Relaxed structures from a DFT study of Nb at the coincidence interface of Mo(110) with Ru(0001)

They can include metastable forms and reference structures, such as a clean host or a free molecule. Learned potentials proposed many of the starting structures, and made any amorphous part.

A periodic cell (Mo89NbRu64), relaxed in r2SCAN with the first 31 atoms held:
154
Lattice="-5.4571 -7.7175 0 11.8238 -2.5725 0 -0.0549 -0.0776 21.9907" pbc="T T T"
Ru -0.762 -8.306 18.39
Ru -5.352 -7.652 18.4
Ru 6.519 -7.525 18.443
Ru 1.784 -7.045 18.424
Ru 4.373 -6.079 18.427
Ru -0.421 -5.485 18.424
Ru 6.842 -4.699 18.4
Ru 9.372 -3.754 18.443
Ru 4.514 -3.25 18.439
Ru -0.374 -2.723 18.427
Ru 2.247 -1.646 18.439
Ru 4.053 -8.742 18.524
Ru -2.884 -6.584 18.488
Ru 9.046 -6.485 18.524
Ru 7.026 -2.016 18.488
Ru 2.083 -4.283 18.559
Mo -3.232 -7.916 20.695
Mo 2.267 -7.928 20.73
Mo 4.991 -7.882 20.741
Mo 7.729 -7.918 20.704
Mo -0.415 -7.815 20.73
Mo 1.317 -5.367 20.724
Mo 6.768 -5.431 20.709
Mo -1.415 -5.324 20.73
Mo 4.039 -5.251 20.724
Mo 9.545 -5.314 20.741
Mo 0.518 -2.761 20.724
Mo 5.887 -2.788 20.695
Mo 11.262 -2.821 20.709
Mo 3.181 -2.73 20.727
Mo 8.598 -2.744 20.704
Mo 1.397 -9.118 0.946
Mo 6.85 -9.127 0.949
Mo -2.245 -6.543 0.946
Mo 5.039 -3.968 0.948
Mo 7.756 -3.979 0.949
Mo 4.132 -1.388 0.948
Mo 4.121 -9.124 0.955
Mo 5.942 -6.551 0.962
Mo 0.494 -6.537 0.975
Mo 3.212 -6.536 0.962
Mo 8.666 -6.549 0.953
Mo -0.415 -3.971 0.961
Mo 2.31 -3.964 0.967
Mo 10.487 -3.976 0.961
Mo 1.398 -1.392 0.951
Mo -3.147 -7.833 3.181
Mo -0.419 -7.826 3.177
Mo 2.31 -7.831 3.177
Mo 5.034 -7.832 3.177
Mo 7.764 -7.836 3.177
Mo -1.332 -5.256 3.175
Mo 1.4 -5.254 3.184
Mo 4.131 -5.255 3.178
Mo 6.853 -5.262 3.17
Mo 9.586 -5.261 3.18
Mo 0.492 -2.681 3.181
Mo 3.222 -2.681 3.178
Mo 5.945 -2.685 3.178
Mo 8.672 -2.689 3.175
Mo 11.4 -2.69 3.171
Mo 1.401 -9.118 5.399
Mo 4.13 -9.118 5.398
Mo 6.855 -9.12 5.399
Mo -2.237 -6.546 5.405
Mo 0.493 -6.542 5.404
Mo 3.222 -6.54 5.405
Mo 5.947 -6.547 5.403
Mo 8.677 -6.545 5.398
Mo -0.413 -3.968 5.412
Mo 2.317 -3.968 5.408
Mo 5.042 -3.973 5.403
Mo 7.765 -3.974 5.399
Mo 10.494 -3.975 5.405
Mo 1.4 -1.398 5.403
Mo 4.135 -1.398 5.41
Mo -3.139 -7.827 7.626
Mo -0.408 -7.826 7.608
Mo 2.32 -7.828 7.624
Mo 5.034 -7.831 7.613
Mo 7.773 -7.836 7.618
Mo -1.326 -5.253 7.626
Mo 1.412 -5.252 7.625
Mo 4.138 -5.257 7.634
Mo 6.86 -5.269 7.624
Mo 9.584 -5.263 7.615
Mo 0.492 -2.689 7.634
Mo 3.228 -2.678 7.637
Mo 5.955 -2.689 7.632
Mo 8.67 -2.684 7.62
Mo 11.401 -2.692 7.629
Mo 6.85 -9.112 9.833
Mo 0.477 -6.581 9.821
Mo 5.975 -6.644 9.846
Mo 7.744 -3.986 9.837
Mo 4.229 -1.314 9.847
Mo 1.433 -9.164 9.86
Mo 4.14 -9.08 9.86
Mo -2.285 -6.538 9.861
Mo 3.229 -6.481 9.869
Mo 8.713 -6.522 9.859
Mo -0.366 -3.967 9.868
Mo 2.322 -4.009 9.88
Mo 5.023 -3.99 9.875
Mo 10.376 -3.989 9.853
Nb 1.404 -1.425 9.93
Ru 8.076 -7.756 12.029
Ru 1.151 -5.593 12.041
Ru 8.628 -2.36 12.027
Ru 0.812 -8.309 12.145
Ru -3.883 -7.804 12.141
Ru -1.291 -6.813 12.141
Ru 3.638 -4.584 12.139
Ru 6.165 -3.36 12.103
Ru 3.729 -1.922 12.141
Ru 5.665 -8.873 12.155
Ru 3.369 -7.353 12.163
Ru 5.849 -6 12.184
Ru 8.378 -5.004 12.155
Ru -1.25 -4.071 12.162
Ru 1.273 -2.944 12.158
Ru -0.795 -1.295 12.185
Ru -0.74 -8.268 14.228
Ru 6.555 -7.541 14.244
Ru 1.79 -7.07 14.231
Ru -2.934 -6.58 14.249
Ru -0.455 -5.477 14.231
Ru 9.335 -3.719 14.246
Ru 4.541 -3.269 14.25
Ru 7.041 -2.064 14.242
Ru 6.37 -10.26 14.267
Ru 4.064 -8.741 14.284
Ru 9.035 -6.466 14.285
Ru 4.288 -6.001 14.256
Ru 6.832 -4.796 14.254
Ru 2.05 -4.337 14.275
Ru -0.28 -2.767 14.263
Ru 2.208 -1.624 14.254
Ru 5.644 -8.836 16.344
Ru 0.868 -8.36 16.329
Ru -3.831 -7.88 16.306
Ru 8.136 -7.752 16.321
Ru -1.358 -6.784 16.33
Ru 5.911 -6.089 16.34
Ru 1.14 -5.612 16.296
Ru 8.42 -5.013 16.342
Ru 3.625 -4.56 16.339
Ru 10.92 -3.844 16.343
Ru 6.116 -3.339 16.3
Ru 1.304 -2.922 16.339
Ru 8.61 -2.301 16.321
Ru 3.805 -1.841 16.307
Ru 3.365 -7.288 16.351
Ru -1.183 -4.071 16.35

A periodic cell (Mo89NbRu64), relaxed in r2SCAN with the first 31 atoms held:
154
Lattice="-5.4571 -7.7175 0 11.8238 -2.5725 0 -0.0549 -0.0776 21.9907" pbc="T T T"
Ru -0.762 -8.306 18.39
Ru -5.352 -7.652 18.4
Ru 6.519 -7.525 18.443
Ru 1.784 -7.045 18.424
Ru 4.373 -6.079 18.427
Ru -0.421 -5.485 18.424
Ru 6.842 -4.699 18.4
Ru 9.372 -3.754 18.443
Ru 4.514 -3.25 18.439
Ru -0.374 -2.723 18.427
Ru 2.247 -1.646 18.439
Ru 4.053 -8.742 18.524
Ru -2.884 -6.584 18.488
Ru 9.046 -6.485 18.524
Ru 7.026 -2.016 18.488
Ru 2.083 -4.283 18.559
Mo -3.232 -7.916 20.695
Mo 2.267 -7.928 20.73
Mo 4.991 -7.882 20.741
Mo 7.729 -7.918 20.704
Mo -0.415 -7.815 20.73
Mo 1.317 -5.367 20.724
Mo 6.768 -5.431 20.709
Mo -1.415 -5.324 20.73
Mo 4.039 -5.251 20.724
Mo 9.545 -5.314 20.741
Mo 0.518 -2.761 20.724
Mo 5.887 -2.788 20.695
Mo 11.262 -2.821 20.709
Mo 3.181 -2.73 20.727
Mo 8.598 -2.744 20.704
Mo 1.397 -9.117 0.945
Mo 6.849 -9.126 0.949
Mo -2.246 -6.542 0.945
Mo 5.038 -3.967 0.949
Mo 7.754 -3.978 0.949
Mo 1.397 -1.391 0.949
Mo 4.132 -1.387 0.95
Mo 4.12 -9.123 0.955
Mo 0.492 -6.536 0.977
Mo 3.212 -6.536 0.961
Mo 5.941 -6.549 0.962
Mo 8.666 -6.549 0.955
Mo -0.416 -3.969 0.96
Mo 2.309 -3.962 0.967
Mo 10.486 -3.975 0.961
Mo -3.149 -7.83 3.179
Mo -0.421 -7.826 3.176
Mo 2.307 -7.829 3.179
Mo 5.032 -7.83 3.178
Mo 7.762 -7.833 3.175
Mo -1.333 -5.256 3.178
Mo 1.399 -5.254 3.181
Mo 4.127 -5.252 3.18
Mo 6.851 -5.26 3.169
Mo 9.583 -5.259 3.178
Mo 0.491 -2.68 3.181
Mo 3.22 -2.678 3.178
Mo 5.943 -2.683 3.178
Mo 8.67 -2.686 3.175
Mo 11.398 -2.688 3.169
Mo 1.399 -9.115 5.401
Mo 4.127 -9.114 5.396
Mo 6.855 -9.117 5.401
Mo -2.24 -6.541 5.401
Mo 0.49 -6.539 5.407
Mo 3.218 -6.536 5.408
Mo 5.944 -6.544 5.403
Mo 8.674 -6.542 5.396
Mo -0.415 -3.967 5.408
Mo 2.314 -3.961 5.414
Mo 5.042 -3.97 5.401
Mo 7.763 -3.97 5.4
Mo 10.493 -3.973 5.403
Mo 1.395 -1.391 5.401
Mo 4.131 -1.393 5.411
Mo -3.148 -7.831 7.636
Mo -0.415 -7.819 7.611
Mo 2.32 -7.825 7.624
Mo 5.033 -7.828 7.615
Mo 7.768 -7.831 7.617
Mo 4.132 -5.253 7.635
Mo 6.86 -5.267 7.621
Mo 9.585 -5.259 7.613
Mo -1.33 -5.246 7.625
Mo 1.407 -5.246 7.626
Mo 0.491 -2.678 7.637
Mo 3.22 -2.68 7.625
Mo 5.947 -2.683 7.637
Mo 8.674 -2.684 7.617
Mo 11.393 -2.684 7.623
Mo 6.854 -9.135 9.834
Mo 0.482 -6.557 9.82
Mo 5.968 -6.641 9.846
Mo 7.75 -3.98 9.835
Mo 10.398 -3.985 9.849
Mo 1.462 -9.156 9.86
Mo 4.136 -9.073 9.858
Mo -2.298 -6.5 9.861
Mo 3.227 -6.476 9.873
Mo 8.71 -6.516 9.858
Mo 2.313 -3.967 9.889
Mo 5.031 -4.012 9.866
Mo -0.363 -3.942 9.869
Mo 1.368 -1.419 9.872
Nb 4.195 -1.302 9.905
Ru 8.073 -7.76 12.029
Ru 1.152 -5.593 12.039
Ru 8.63 -2.364 12.03
Ru 0.812 -8.31 12.145
Ru -3.871 -7.842 12.099
Ru -1.292 -6.82 12.145
Ru 3.646 -4.591 12.135
Ru 6.16 -3.357 12.093
Ru 1.263 -2.912 12.134
Ru 5.664 -8.872 12.151
Ru 3.372 -7.357 12.164
Ru 5.851 -6.004 12.188
Ru 8.379 -5.007 12.153
Ru -1.251 -4.083 12.159
Ru 3.727 -1.942 12.214
Ru -0.804 -1.296 12.191
Ru -0.734 -8.264 14.243
Ru 6.558 -7.545 14.242
Ru 1.791 -7.07 14.231
Ru -2.94 -6.585 14.239
Ru -0.453 -5.482 14.231
Ru 9.334 -3.722 14.244
Ru 7.042 -2.067 14.239
Ru 6.378 -10.262 14.257
Ru 4.067 -8.745 14.284
Ru 9.036 -6.47 14.282
Ru 4.289 -6.005 14.259
Ru 6.834 -4.797 14.254
Ru 2.047 -4.333 14.27
Ru 4.552 -3.285 14.263
Ru -0.278 -2.774 14.26
Ru 2.192 -1.619 14.263
Ru 5.647 -8.839 16.341
Ru 0.871 -8.362 16.331
Ru -3.833 -7.877 16.307
Ru 8.137 -7.755 16.319
Ru -1.362 -6.783 16.33
Ru 5.913 -6.091 16.34
Ru 1.141 -5.612 16.294
Ru 8.421 -5.014 16.342
Ru 3.623 -4.564 16.34
Ru -1.184 -4.073 16.35
Ru 10.921 -3.844 16.34
Ru 6.122 -3.34 16.304
Ru 1.302 -2.923 16.34
Ru 8.612 -2.302 16.321
Ru 3.805 -1.844 16.309
Ru 3.366 -7.289 16.35

A periodic cell (Mo89NbRu64), relaxed in r2SCAN with the first 31 atoms held:
154
Lattice="-5.4571 -7.7175 0 11.8238 -2.5725 0 -0.0549 -0.0776 21.9907" pbc="T T T"
Ru -0.762 -8.306 18.39
Ru -5.352 -7.652 18.4
Ru 6.519 -7.525 18.443
Ru 1.784 -7.045 18.424
Ru 4.373 -6.079 18.427
Ru -0.421 -5.485 18.424
Ru 6.842 -4.699 18.4
Ru 9.372 -3.754 18.443
Ru 4.514 -3.25 18.439
Ru -0.374 -2.723 18.427
Ru 2.247 -1.646 18.439
Ru 4.053 -8.742 18.524
Ru -2.884 -6.584 18.488
Ru 9.046 -6.485 18.524
Ru 7.026 -2.016 18.488
Ru 2.083 -4.283 18.559
Mo -3.232 -7.916 20.695
Mo 2.267 -7.928 20.73
Mo 4.991 -7.882 20.741
Mo 7.729 -7.918 20.704
Mo -0.415 -7.815 20.73
Mo 1.317 -5.367 20.724
Mo 6.768 -5.431 20.709
Mo -1.415 -5.324 20.73
Mo 4.039 -5.251 20.724
Mo 9.545 -5.314 20.741
Mo 0.518 -2.761 20.724
Mo 5.887 -2.788 20.695
Mo 11.262 -2.821 20.709
Mo 3.181 -2.73 20.727
Mo 8.598 -2.744 20.704
Mo 1.396 -9.122 0.945
Mo 6.847 -9.13 0.949
Mo -2.247 -6.546 0.944
Mo 5.037 -3.972 0.949
Mo 7.753 -3.983 0.949
Mo 1.395 -1.395 0.95
Mo 4.129 -1.391 0.949
Mo 4.119 -9.128 0.955
Mo 5.939 -6.554 0.96
Mo 8.664 -6.553 0.955
Mo 0.49 -6.54 0.976
Mo 3.211 -6.541 0.962
Mo -0.418 -3.974 0.961
Mo 2.307 -3.967 0.967
Mo 10.484 -3.98 0.962
Mo -3.154 -7.839 3.181
Mo -0.423 -7.833 3.174
Mo 2.305 -7.839 3.176
Mo 5.031 -7.84 3.18
Mo 7.759 -7.841 3.173
Mo -1.337 -5.263 3.178
Mo 1.396 -5.262 3.182
Mo 4.126 -5.262 3.178
Mo 6.849 -5.268 3.172
Mo 9.58 -5.267 3.179
Mo 0.487 -2.688 3.18
Mo 3.217 -2.688 3.176
Mo 5.94 -2.692 3.178
Mo 8.667 -2.696 3.176
Mo 11.395 -2.697 3.172
Mo 1.394 -9.127 5.401
Mo 4.12 -9.127 5.397
Mo 6.848 -9.134 5.405
Mo -2.245 -6.555 5.399
Mo 0.486 -6.553 5.4
Mo 3.215 -6.551 5.405
Mo 5.94 -6.558 5.404
Mo 8.669 -6.554 5.401
Mo -0.419 -3.98 5.406
Mo 2.309 -3.978 5.409
Mo 5.034 -3.982 5.402
Mo 7.756 -3.982 5.401
Mo 10.488 -3.987 5.406
Mo 1.396 -1.41 5.401
Mo 4.125 -1.406 5.409
Mo 7.762 -7.852 7.618
Mo -3.152 -7.848 7.632
Mo -0.423 -7.839 7.607
Mo 2.307 -7.841 7.621
Mo 5.025 -7.845 7.614
Mo -1.336 -5.27 7.619
Mo 1.407 -5.268 7.619
Mo 4.125 -5.269 7.638
Mo 6.846 -5.282 7.623
Mo 9.576 -5.282 7.613
Mo 0.489 -2.697 7.643
Mo 3.222 -2.693 7.635
Mo 5.937 -2.696 7.631
Mo 8.666 -2.701 7.627
Mo 11.394 -2.7 7.62
Mo 6.848 -9.154 9.834
Mo 0.464 -6.595 9.815
Mo 7.695 -4.008 9.84
Mo 4.183 -1.321 9.848
Mo 1.412 -9.183 9.86
Mo 4.112 -9.068 9.856
Mo 5.954 -6.666 9.852
Mo -2.3 -6.559 9.86
Mo 8.694 -6.551 9.854
Mo 3.214 -6.496 9.869
Mo -0.361 -4.017 9.854
Mo 2.305 -3.99 9.885
Mo 5.013 -4.002 9.873
Nb 10.386 -4.023 9.911
Mo 1.413 -1.439 9.88
Ru 8.078 -7.761 12.027
Ru 1.157 -5.591 12.034
Ru 8.63 -2.355 12.029
Ru 5.665 -8.871 12.149
Ru 0.816 -8.301 12.14
Ru -3.88 -7.827 12.109
Ru -1.285 -6.81 12.139
Ru 3.646 -4.58 12.133
Ru -1.251 -4.044 12.15
Ru 6.165 -3.356 12.111
Ru 1.264 -2.908 12.13
Ru 3.381 -7.342 12.172
Ru 5.857 -5.988 12.183
Ru 8.387 -5.001 12.156
Ru 3.744 -1.916 12.158
Ru -0.792 -1.276 12.256
Ru -0.735 -8.262 14.227
Ru 6.559 -7.537 14.242
Ru 1.794 -7.065 14.228
Ru -2.934 -6.58 14.242
Ru -0.455 -5.469 14.224
Ru 7.043 -2.061 14.245
Ru 6.386 -10.242 14.274
Ru 4.068 -8.739 14.284
Ru 9.04 -6.468 14.283
Ru 4.293 -5.995 14.256
Ru 6.837 -4.792 14.259
Ru 2.047 -4.329 14.264
Ru 9.326 -3.714 14.258
Ru 4.543 -3.269 14.253
Ru -0.27 -2.777 14.271
Ru 2.209 -1.62 14.252
Ru 5.645 -8.831 16.345
Ru 0.87 -8.357 16.328
Ru -3.825 -7.877 16.306
Ru 8.138 -7.752 16.32
Ru 3.366 -7.284 16.35
Ru -1.357 -6.78 16.328
Ru 5.913 -6.087 16.34
Ru 1.141 -5.608 16.292
Ru 8.422 -5.015 16.346
Ru 3.623 -4.557 16.336
Ru 10.924 -3.84 16.343
Ru 6.116 -3.336 16.302
Ru 1.31 -2.921 16.339
Ru 8.61 -2.296 16.325
Ru 3.807 -1.838 16.308
Ru -1.183 -4.072 16.353

A periodic cell (Mo89NbRu64), relaxed in r2SCAN with the first 31 atoms held:
154
Lattice="-5.4571 -7.7175 0 11.8238 -2.5725 0 -0.0549 -0.0776 21.9907" pbc="T T T"
Ru -0.762 -8.306 18.39
Ru -5.352 -7.652 18.4
Ru 6.519 -7.525 18.443
Ru 1.784 -7.045 18.424
Ru 4.373 -6.079 18.427
Ru -0.421 -5.485 18.424
Ru 6.842 -4.699 18.4
Ru 9.372 -3.754 18.443
Ru 4.514 -3.25 18.439
Ru -0.374 -2.723 18.427
Ru 2.247 -1.646 18.439
Ru 4.053 -8.742 18.524
Ru -2.884 -6.584 18.488
Ru 9.046 -6.485 18.524
Ru 7.026 -2.016 18.488
Ru 2.083 -4.283 18.559
Mo -3.232 -7.916 20.695
Mo 2.267 -7.928 20.73
Mo 4.991 -7.882 20.741
Mo 7.729 -7.918 20.704
Mo -0.415 -7.815 20.73
Mo 1.317 -5.367 20.724
Mo 6.768 -5.431 20.709
Mo -1.415 -5.324 20.73
Mo 4.039 -5.251 20.724
Mo 9.545 -5.314 20.741
Mo 0.518 -2.761 20.724
Mo 5.887 -2.788 20.695
Mo 11.262 -2.821 20.709
Mo 3.181 -2.73 20.727
Mo 8.598 -2.744 20.704
Mo 1.396 -9.112 0.945
Mo 6.847 -9.121 0.947
Mo -2.247 -6.538 0.946
Mo 5.036 -3.962 0.949
Mo 7.754 -3.974 0.949
Mo 4.131 -1.383 0.947
Mo 4.12 -9.119 0.955
Mo 0.491 -6.531 0.976
Mo 3.211 -6.531 0.961
Mo 5.941 -6.545 0.962
Mo 8.665 -6.544 0.954
Mo -0.417 -3.965 0.962
Mo 2.308 -3.958 0.966
Mo 10.485 -3.971 0.961
Mo 1.396 -1.387 0.95
Mo -3.15 -7.821 3.177
Mo -0.423 -7.816 3.176
Mo 2.307 -7.821 3.176
Mo 5.032 -7.822 3.177
Mo 7.762 -7.824 3.177
Mo 6.849 -5.251 3.169
Mo -1.335 -5.245 3.178
Mo 1.397 -5.245 3.183
Mo 4.126 -5.244 3.178
Mo 9.581 -5.25 3.179
Mo 0.488 -2.671 3.181
Mo 3.216 -2.67 3.179
Mo 5.94 -2.674 3.178
Mo 8.668 -2.678 3.174
Mo 11.398 -2.68 3.172
Mo 1.395 -9.101 5.398
Mo 4.125 -9.102 5.396
Mo 6.854 -9.106 5.4
Mo -2.24 -6.527 5.405
Mo 0.49 -6.527 5.402
Mo 3.216 -6.524 5.407
Mo 5.942 -6.531 5.402
Mo 8.669 -6.527 5.396
Mo -0.419 -3.953 5.407
Mo 2.31 -3.953 5.411
Mo 5.035 -3.956 5.402
Mo 7.758 -3.957 5.398
Mo 10.488 -3.959 5.404
Mo 1.396 -1.383 5.408
Mo 4.127 -1.38 5.412
Mo -3.147 -7.811 7.635
Mo -0.416 -7.807 7.609
Mo 2.316 -7.81 7.62
Mo 5.033 -7.813 7.612
Mo 7.767 -7.816 7.618
Mo -1.335 -5.236 7.62
Mo 1.4 -5.228 7.63
Mo 4.131 -5.238 7.635
Mo 6.848 -5.246 7.621
Mo 9.579 -5.24 7.617
Mo 0.492 -2.653 7.635
Mo 3.226 -2.657 7.637
Mo 5.943 -2.666 7.635
Mo 8.66 -2.66 7.612
Mo 11.394 -2.666 7.622
Mo 6.857 -9.116 9.834
Mo 0.484 -6.578 9.821
Mo 5.964 -6.626 9.845
Mo 7.735 -3.965 9.836
Mo 10.374 -3.906 9.842
Mo 1.419 -9.146 9.86
Mo 4.128 -9.051 9.854
Mo -2.292 -6.518 9.86
Mo 3.223 -6.46 9.867
Mo 8.677 -6.498 9.856
Mo 5.011 -3.965 9.878
Nb -0.369 -3.901 9.917
Mo 2.342 -3.948 9.885
Mo 1.41 -1.392 9.884
Mo 4.192 -1.285 9.851
Ru 8.075 -7.765 12.031
Ru 1.166 -5.601 12.042
Ru 8.631 -2.367 12.019
Ru 5.664 -8.888 12.146
Ru 0.816 -8.314 12.149
Ru -3.88 -7.837 12.109
Ru -1.287 -6.822 12.138
Ru 3.647 -4.595 12.143
Ru 6.174 -3.371 12.108
Ru 1.294 -2.926 12.149
Ru 3.743 -1.938 12.148
Ru 3.375 -7.356 12.16
Ru 5.858 -6.013 12.189
Ru 8.383 -5.013 12.152
Ru -1.27 -4.108 12.209
Ru -0.785 -1.338 12.175
Ru -0.737 -8.275 14.23
Ru 6.557 -7.553 14.242
Ru 1.796 -7.076 14.235
Ru -2.936 -6.589 14.244
Ru -0.442 -5.499 14.242
Ru 9.343 -3.726 14.238
Ru 7.045 -2.071 14.24
Ru 6.375 -10.274 14.251
Ru 4.068 -8.749 14.281
Ru 9.03 -6.471 14.296
Ru 4.293 -6.009 14.259
Ru 6.836 -4.802 14.257
Ru 2.052 -4.341 14.271
Ru 4.547 -3.28 14.253
Ru -0.267 -2.781 14.268
Ru 2.21 -1.626 14.255
Ru 5.646 -8.844 16.341
Ru 0.871 -8.365 16.33
Ru -3.832 -7.883 16.302
Ru 8.135 -7.76 16.322
Ru 3.369 -7.293 16.35
Ru -1.36 -6.79 16.33
Ru 5.914 -6.094 16.341
Ru 1.147 -5.615 16.3
Ru 8.421 -5.013 16.342
Ru 3.627 -4.564 16.339
Ru 6.119 -3.342 16.301
Ru 1.309 -2.926 16.341
Ru 8.614 -2.305 16.319
Ru 3.808 -1.845 16.308
Ru -0.902 -1.276 16.34
Ru -1.181 -4.076 16.352

A periodic cell (Mo89NbRu64), relaxed in r2SCAN with the first 31 atoms held:
154
Lattice="-5.4571 -7.7175 0 11.8238 -2.5725 0 -0.0549 -0.0776 21.9907" pbc="T T T"
Ru -0.762 -8.306 18.39
Ru -5.352 -7.652 18.4
Ru 6.519 -7.525 18.443
Ru 1.784 -7.045 18.424
Ru 4.373 -6.079 18.427
Ru -0.421 -5.485 18.424
Ru 6.842 -4.699 18.4
Ru 9.372 -3.754 18.443
Ru 4.514 -3.25 18.439
Ru -0.374 -2.723 18.427
Ru 2.247 -1.646 18.439
Ru 4.053 -8.742 18.524
Ru -2.884 -6.584 18.488
Ru 9.046 -6.485 18.524
Ru 7.026 -2.016 18.488
Ru 2.083 -4.283 18.559
Mo -3.232 -7.916 20.695
Mo 2.267 -7.928 20.73
Mo 4.991 -7.882 20.741
Mo 7.729 -7.918 20.704
Mo -0.415 -7.815 20.73
Mo 1.317 -5.367 20.724
Mo 6.768 -5.431 20.709
Mo -1.415 -5.324 20.73
Mo 4.039 -5.251 20.724
Mo 9.545 -5.314 20.741
Mo 0.518 -2.761 20.724
Mo 5.887 -2.788 20.695
Mo 11.262 -2.821 20.709
Mo 3.181 -2.73 20.727
Mo 8.598 -2.744 20.704
Mo 1.4 -9.113 0.945
Mo 6.852 -9.121 0.949
Mo -2.243 -6.538 0.945
Mo 5.042 -3.963 0.947
Mo 7.757 -3.973 0.949
Mo 1.4 -1.386 0.948
Mo 4.134 -1.383 0.949
Mo 4.123 -9.119 0.955
Mo 0.495 -6.532 0.978
Mo 3.215 -6.531 0.961
Mo 5.943 -6.545 0.962
Mo 8.669 -6.544 0.955
Mo -0.413 -3.966 0.961
Mo 2.312 -3.958 0.967
Mo 10.489 -3.971 0.962
Mo -3.142 -7.822 3.181
Mo -0.414 -7.815 3.176
Mo 2.314 -7.821 3.178
Mo 5.039 -7.822 3.178
Mo 7.768 -7.825 3.175
Mo 6.856 -5.251 3.17
Mo 9.588 -5.25 3.178
Mo -1.327 -5.246 3.177
Mo 1.405 -5.245 3.184
Mo 4.133 -5.244 3.181
Mo 0.497 -2.672 3.182
Mo 3.226 -2.67 3.175
Mo 5.948 -2.673 3.18
Mo 8.676 -2.678 3.175
Mo 11.405 -2.68 3.17
Mo 1.408 -9.102 5.401
Mo 4.136 -9.103 5.397
Mo 6.864 -9.106 5.399
Mo -2.231 -6.528 5.401
Mo 0.499 -6.526 5.404
Mo 3.231 -6.527 5.405
Mo 5.954 -6.532 5.403
Mo 8.682 -6.53 5.397
Mo -0.411 -3.952 5.405
Mo 2.319 -3.954 5.417
Mo 5.046 -3.956 5.405
Mo 7.77 -3.957 5.399
Mo 10.5 -3.96 5.404
Mo 1.407 -1.383 5.404
Mo 4.139 -1.38 5.416
Mo -3.138 -7.813 7.635
Mo -0.405 -7.809 7.608
Mo 2.33 -7.808 7.627
Mo 5.05 -7.817 7.612
Mo 7.78 -7.817 7.617
Mo -1.318 -5.229 7.629
Mo 1.424 -5.22 7.614
Mo 4.147 -5.235 7.637
Mo 6.867 -5.248 7.622
Mo 9.59 -5.24 7.611
Mo 0.504 -2.659 7.638
Mo 3.236 -2.656 7.638
Mo 5.959 -2.667 7.636
Mo 8.681 -2.666 7.618
Mo 11.409 -2.671 7.624
Mo 6.867 -9.122 9.834
Mo 5.993 -6.622 9.845
Mo 7.757 -3.963 9.834
Mo 10.408 -3.954 9.846
Mo 1.438 -9.168 9.865
Mo 4.147 -9.058 9.858
Nb 0.486 -6.553 9.864
Mo -2.3 -6.524 9.863
Mo 3.283 -6.454 9.866
Mo 8.721 -6.502 9.859
Mo 2.323 -3.954 9.893
Mo 5.032 -3.963 9.879
Mo -0.361 -3.881 9.863
Mo 1.412 -1.402 9.884
Mo 4.192 -1.302 9.852
Ru 8.076 -7.762 12.025
Ru 8.629 -2.364 12.025
Ru 5.661 -8.88 12.148
Ru -3.888 -7.833 12.112
Ru 1.161 -5.577 12.084
Ru 8.372 -5.012 12.15
Ru 3.641 -4.587 12.136
Ru 6.175 -3.372 12.108
Ru 1.27 -2.914 12.135
Ru 0.805 -8.337 12.161
Ru 3.351 -7.361 12.157
Ru -1.315 -6.833 12.16
Ru 5.838 -6.013 12.188
Ru -1.246 -4.107 12.154
Ru 3.736 -1.931 12.153
Ru -0.807 -1.31 12.191
Ru -0.742 -8.275 14.24
Ru 6.554 -7.548 14.24
Ru 1.787 -7.077 14.236
Ru -2.945 -6.587 14.248
Ru -0.458 -5.488 14.237
Ru 9.333 -3.726 14.241
Ru 7.043 -2.073 14.247
Ru 6.373 -10.267 14.257
Ru 4.064 -8.745 14.28
Ru 9.037 -6.472 14.279
Ru 4.284 -6.008 14.258
Ru 6.83 -4.805 14.255
Ru 2.046 -4.334 14.274
Ru 4.542 -3.278 14.254
Ru -0.279 -2.78 14.259
Ru 2.203 -1.626 14.254
Ru 5.644 -8.841 16.341
Ru 0.867 -8.365 16.333
Ru -3.834 -7.882 16.305
Ru 8.135 -7.755 16.319
Ru 3.365 -7.292 16.35
Ru -1.363 -6.787 16.333
Ru 5.91 -6.094 16.34
Ru 1.14 -5.613 16.299
Ru 8.42 -5.017 16.341
Ru 3.624 -4.563 16.339
Ru -1.185 -4.075 16.349
Ru 10.919 -3.847 16.34
Ru 6.117 -3.343 16.302
Ru 1.303 -2.923 16.338
Ru 8.612 -2.304 16.32
Ru 3.804 -1.845 16.309
